Relaxed surfaces of LiInZr2S6 (I41/amd)

Miller indices refer to the conventional cell with roughly a = 7.5 Å, c = 32.2 Å. A slab's termination, or an adsorbate's site, needn't be the most stable one. Unless it was free, the lattice is the bulk crystal's, which may come from another functional.

A (001) slab (4 In, 4 Li, 24 S and 8 Zr atoms), relaxed in r2SCAN+rVV10:
40
Lattice="7.4618 0 0 0 7.4618 0 0 0 28.4771" pbc="T T F"
S 2.068 5.596 7.364
S 5.394 5.596 7.364
S 2.024 1.865 7.504
S 5.438 1.865 7.504
Zr 3.731 3.786 7.845
Zr 3.731 7.407 7.845
Li 0 5.596 8.662
In 1.784 1.865 10.127
In 5.678 1.865 10.127
S 0 0.021 10.316
S 3.731 0.093 10.286
S 3.731 3.638 10.286
S 0 3.71 10.316
Li 3.731 5.596 11.673
Zr 0 0.099 12.929
S 1.766 1.865 12.923
S 5.696 1.865 12.923
Zr 0 3.632 12.929
S 1.741 5.596 12.977
S 5.721 5.596 12.977
S 0 3.855 15.5
Zr 1.964 5.596 15.548
Zr 5.498 5.596 15.548
S 0 7.337 15.5
S 3.731 3.83 15.555
S 3.731 7.362 15.555
Li 0 1.865 16.804
S 1.959 1.865 18.191
S 5.503 1.865 18.191
S 1.887 5.596 18.162
S 5.575 5.596 18.162
In 3.731 3.813 18.351
In 3.731 7.38 18.351
Li 0 5.596 19.815
Zr 1.811 1.865 20.632
Zr 5.651 1.865 20.632
S 3.731 0.158 20.973
S 3.731 3.572 20.973
S 0 0.202 21.113
S 0 3.529 21.113

A (112) slab (12 In, 12 Li, 72 S and 24 Zr atoms), relaxed in r2SCAN+rVV10 with the first 48 atoms held:
120
Lattice="10.5526 0 0 0 16.8656 0 0 0 29.9547" pbc="T T F"
S 7.832 4.985 11.734
S 7.996 13.418 11.734
S 5.227 7.523 12.432
S 0.049 15.956 12.432
In 2.638 7.607 12.511
In 2.638 16.04 12.511
S 0.049 7.692 12.591
S 5.227 16.125 12.591
S 7.832 1.797 13.289
S 7.996 10.23 13.289
S 2.702 1.738 13.423
Zr 5.214 1.717 13.415
Zr 0.062 10.15 13.415
S 2.574 10.171 13.423
S 5.358 4.211 14.084
S 10.47 12.644 14.084
Li 9.233 0.024 14.18
Zr 7.977 4.2 14.232
S 10.488 4.179 14.227
Li 6.595 8.457 14.18
S 5.341 12.612 14.227
Zr 7.852 12.633 14.232
S 7.964 6.667 15.031
In 0 6.782 15.017
S 2.589 6.897 15.003
S 7.865 15.1 15.031
In 5.276 15.215 15.017
S 2.687 15.33 15.003
Zr 2.701 0.931 15.802
S 5.212 0.953 15.807
S 0.064 9.386 15.807
Zr 2.576 9.364 15.802
Li 3.957 5.107 15.854
Li 1.319 13.54 15.854
S 0.082 0.92 15.95
S 5.194 9.353 15.95
S 7.979 3.394 16.611
Zr 10.49 3.414 16.62
Zr 5.339 11.847 16.62
S 7.85 11.826 16.611
S 2.556 3.335 16.746
S 2.72 11.767 16.746
S 10.503 5.873 17.443
S 5.326 14.305 17.443
In 7.914 5.957 17.523
In 7.914 14.39 17.523
S 5.326 6.041 17.603
S 10.503 14.474 17.603
In 7.93 0.923 7.251
In 7.899 9.356 7.251
S 0.12 1.049 7.56
S 5.156 9.482 7.56
S 2.554 3.598 8.176
S 2.722 12.03 8.176
S 8.105 3.442 8.476
S 7.724 11.874 8.476
Zr 0.072 3.278 8.673
Zr 5.204 11.711 8.673
S 0.136 5.846 8.906
S 5.14 14.279 8.906
S 5.103 5.84 9.22
S 0.173 14.272 9.22
Li 3.615 1.885 9.378
Li 1.662 10.317 9.378
Zr 2.513 5.684 9.461
Zr 2.764 14.117 9.461
In 5.279 8.409 9.888
In 10.55 16.842 9.888
S 7.949 0.1 9.974
S 2.682 8.266 10.005
S 7.88 8.532 9.974
S 2.594 16.699 10.005
Zr 7.93 2.458 10.718
Li 9.31 6.698 10.684
Zr 7.899 10.891 10.718
Li 6.519 15.131 10.684
S 10.475 2.539 10.969
S 5.326 2.565 10.956
S 5.354 10.972 10.969
S 10.503 10.997 10.956
Zr 5.316 5.117 11.575
Zr 10.513 13.55 11.575
S 2.716 4.996 11.78
S 2.56 13.428 11.78
Zr 0.154 0.017 18.39
S 8.063 0.119 18.357
S 2.642 0.233 18.406
Zr 5.122 8.45 18.39
S 7.766 8.552 18.357
S 2.634 8.665 18.406
S 5.235 2.619 18.925
S 0.041 11.052 18.925
S 0.115 2.532 19.142
S 5.161 10.965 19.142
Zr 2.658 2.814 19.195
Li 1.193 6.872 19.235
Zr 2.618 11.247 19.195
Li 4.083 15.305 19.235
S 2.612 5.082 19.981
In 5.138 5.12 20.05
S 2.664 13.515 19.981
In 0.138 13.553 20.05
S 7.723 5.237 20.146
S 8.106 13.67 20.146
Li 8.928 3.251 20.605
Zr 7.795 7.787 20.611
Li 6.901 11.684 20.605
Zr 8.034 16.22 20.611
S 5.288 7.691 20.837
S 10.541 16.124 20.837
S 10.294 7.595 21.043
S 5.535 16.028 21.043
Zr 5.539 1.6 21.095
Zr 10.29 10.033 21.095
S 7.879 1.544 21.858
S 3.227 2.277 21.851
S 7.95 9.977 21.858
S 2.049 10.709 21.851
S 4.726 3.632 22.416
S 0.55 12.065 22.416

A (110) slab (8 In, 8 Li, 48 S and 16 Zr atoms), relaxed in r2SCAN+rVV10 with the first 40 atoms held:
80
Lattice="10.5526 0 0 -5.2763 16.019 0 0 0 24.3155" pbc="T T F"
Li 3.957 1.329 10.138
Li -1.319 6.681 10.138
S 7.964 0.105 11.408
S -0.064 2.72 11.393
Zr 7.977 2.698 11.395
S 2.702 5.29 11.393
Zr 5.214 5.312 11.395
S 5.227 7.905 11.408
S -2.556 10.743 11.375
S -0.082 13.285 11.375
In 0 0 11.457
S 5.358 2.734 11.539
S 7.832 5.276 11.539
In 2.638 8.01 11.457
S 0.049 8.114 11.506
Zr 0.062 10.707 11.52
S 2.574 10.729 11.522
Zr -2.701 13.321 11.52
S 5.341 13.299 11.522
S -2.687 15.914 11.506
Li 6.595 9.338 12.776
Li 1.319 14.69 12.776
S 7.832 2.734 14.013
S 5.358 5.276 14.013
S 2.589 8.114 14.046
S 0.064 10.729 14.031
Zr 2.576 10.707 14.033
S -2.702 13.299 14.031
Zr 5.339 13.321 14.033
S -5.227 15.914 14.046
In 2.638 0 14.095
S 5.227 0.105 14.145
S -2.589 7.905 14.145
In 0 8.01 14.095
S 2.702 2.72 14.16
Zr 5.214 2.698 14.158
S -0.064 5.29 14.16
Zr 7.977 5.312 14.158
S 5.194 10.743 14.177
S 2.72 13.285 14.177
S 7.812 8.178 8.494
S 5.417 10.765 8.529
S 2.497 13.263 8.529
S 0.102 15.851 8.494
S 2.506 2.785 8.595
S 0.132 5.225 8.595
S 10.392 0.028 8.773
S 2.799 7.981 8.773
S 8.051 2.647 8.86
S 5.14 5.362 8.86
In 5.348 8.1 8.927
Zr -2.716 10.615 8.939
S -0.095 10.795 8.853
Li 2.858 10.768 8.932
S -2.543 13.234 8.853
Li 5.056 13.26 8.932
Zr 0.078 13.414 8.939
In 2.566 15.928 8.927
Zr 0.034 2.773 9.001
Zr 2.604 5.237 9.001
Li 9.15 1.315 15.777
Li 4.041 6.695 15.777
Zr 2.661 2.806 16.565
S 5.162 2.795 16.591
Zr -0.023 5.203 16.565
S 8.029 5.214 16.591
In -2.604 8.466 16.616
Zr 5.406 10.658 16.63
S 2.751 10.757 16.599
S 5.163 13.271 16.599
Zr 2.508 13.37 16.63
In -0.035 15.562 16.616
S 2.808 0.14 16.781
S -0.17 7.87 16.781
S -2.782 10.934 16.908
S 0.144 13.095 16.908
S 0.184 2.746 17.006
S 2.454 5.263 17.006
S 5.5 8.208 17.098
S 2.415 15.821 17.098

A (101) slab (8 In, 8 Li, 48 S and 16 Zr atoms), relaxed in r2SCAN+rVV10 with the first 35 atoms held:
80
Lattice="7.4618 0 0 -3.7309 16.4478 0 0 0 29.5346" pbc="T T F"
Zr 0.088 4.327 11.722
Zr 3.643 4.327 11.722
Zr -1.865 12.531 11.808
S 0.07 6.852 12.31
S 3.661 6.852 12.31
S -1.865 15.06 12.378
S 1.865 15.265 12.425
Li -1.865 8.249 12.635
Zr 5.596 1.338 13.031
S 1.865 3.903 13.445
S 5.596 3.895 13.417
S -0.091 12.106 13.533
S 3.822 12.106 13.533
In 1.865 6.531 14.15
In 0 14.755 14.15
In 3.731 14.755 14.15
S -0.091 0.956 14.767
S 3.822 0.956 14.767
S -1.865 9.168 14.883
S 1.865 9.16 14.856
Zr -1.865 11.725 15.269
Li 5.596 4.814 15.666
S -1.865 14.246 15.875
S 1.865 14.45 15.923
S 0.07 6.21 15.991
S 3.661 6.21 15.991
Zr 5.596 0.532 16.493
Zr 0.088 8.735 16.579
Zr 3.643 8.735 16.579
S -0.116 11.246 17.164
S 3.847 11.246 17.164
S 1.865 3.015 17.256
S 5.596 2.996 17.277
Li 1.865 12.615 17.483
In 1.865 5.685 17.784
S 4.578 1.243 7.47
S -1.872 11.126 7.552
S 1.861 11.095 7.652
S -1.883 15.737 8.066
S 6.144 0.095 8.244
Zr -1.875 13.468 8.479
S 0.062 7.947 8.695
S 3.661 7.949 8.695
Zr 0.086 10.349 9.15
Zr 3.634 10.351 9.153
Zr 5.492 2.124 9.497
Li 5.592 7.061 9.576
S 5.599 4.597 9.929
S 1.869 4.657 10.028
S -0.056 13.039 10.037
S 3.776 13.039 10.046
Li 1.844 14.648 9.967
Li 1.799 0.133 10.339
In 1.862 7.651 10.437
S -1.87 10.119 11.011
S 1.86 10.173 11.008
S 3.752 1.735 11.201
S -0.078 1.751 11.184
Li -1.755 15.184 18.02
S -1.889 8.401 18.277
S -0.005 0.12 18.363
S 1.862 8.513 18.408
S 3.909 0.086 18.467
Zr 3.657 2.676 19.022
Zr 0.105 2.772 19.022
Zr -1.851 10.924 19.126
S -1.579 13.343 19.496
S 3.672 5.145 19.582
S 0.1 5.187 19.628
Li 5.604 6.473 19.647
S 1.676 13.417 19.63
In 1.582 10.847 20.011
Zr 2.102 16.134 20.101
S 5.628 2.069 20.719
S 1.869 2.168 20.689
In 3.866 13.336 20.839
S -0.439 10.083 20.973
S 3.786 10.767 21.046
In 1.926 4.75 21.743
S 3.348 15.351 22.071
